Relaxed point defects in SrAl2O4 (P21)

Each is one defect in a periodic cell, named by the atoms that it adds and removes. Nearby atoms may have rearranged, and its site needn't be the most stable one. Unless it was free, the lattice is the bulk crystal's, which may come from another functional.

One interstitial Fe atom (Al24FeO48Sr12, net moment 2 μB), relaxed in r2SCAN with the lattice free:
85
Lattice="0.0268 8.8112 -0.0209 4.716 17.6168 8.4197 10.922 8.8639 -8.5142" pbc="T T T"
O 10.561 15.304 -7.432
Al 9.335 10.303 -6.907
O 10.318 11.758 -6.81
O 10.281 17.796 -6.223
Al 9.699 16.135 -6.137
Al 11.775 20.59 -5.812
Fe 11.416 14.478 -4.721
Sr 12.106 17.671 -4.484
O 10.089 15.745 -4.391
Sr 6.841 8.731 -4.341
O 11.273 20.121 -4.186
O 6.189 11.247 -4.102
Sr 9.087 12.962 -4.03
O 14.018 26.507 -2.852
O 3.585 8.828 -2.768
O 8.802 17.647 -2.781
Al 4.353 7.258 -2.707
Al 9.556 16.074 -2.711
Al 11.715 20.507 -2.524
Al 6.505 11.642 -2.415
O 8.414 14.79 -2.367
O 3.066 2.835 -2.259
O 3.254 5.957 -2.292
O 13.464 20.502 -2.317
O 11.063 22.116 -2.259
O 5.907 13.285 -2.237
O 13.691 23.627 -2.25
O 8.266 20.42 -2.116
Al 14.322 27.856 -1.785
Al 3.884 10.173 -1.692
O 5.847 16.101 -1.75
Al 9.14 18.953 -1.67
O 11.031 24.887 -1.741
Al 6.836 14.653 -1.623
Al 12.053 23.452 -1.649
O 10.85 19.365 -1.515
O 5.595 10.533 -1.436
Sr 14.674 30.895 -0.389
Sr 4.187 13.229 -0.273
Sr 9.461 22.058 -0.249
O 13.823 27.418 -0.158
O 3.323 9.817 -0.076
O 8.669 18.469 -0.057
O 1.829 5.295 -0.005
O 7.152 14.217 0.048
O 12.281 22.945 0.027
Sr 0.995 8.846 0.181
Sr 6.282 17.605 0.243
Sr 11.485 26.439 0.203
O 4.893 14.999 1.389
O 10.07 23.824 1.413
Al 1.298 5.926 1.549
Al 3.614 10.276 1.591
Al 8.844 19.027 1.602
Al 11.773 23.403 1.64
O 4.614 11.728 1.723
Al 6.587 14.587 1.667
O 9.795 20.502 1.742
O 2.243 7.38 1.913
O 4.597 17.747 2.218
O 7.221 19.169 2.212
O 12.632 24.858 2.173
O 12.445 28.024 2.19
O 2.029 10.483 2.3
O 7.398 16.048 2.257
O 9.814 26.531 2.277
Al 3.954 16.112 2.356
Al 9.173 24.902 2.456
Al 6.131 20.466 2.65
Al 11.316 29.275 2.649
O 1.661 13.329 2.698
O 6.898 22.041 2.712
O 12.022 30.871 2.711
O 4.22 15.642 4.031
Sr 6.264 17.55 4.136
O 9.621 24.447 4.094
Sr 3.664 13.14 4.291
O 5.607 20.038 4.277
Sr 8.885 21.97 4.288
Al 3.819 16.05 5.706
Al 6.035 20.491 5.918
O 5.412 22.127 6.075
O 5.407 24.939 6.523
Al 6.341 23.46 6.746
O 5.106 19.415 6.937
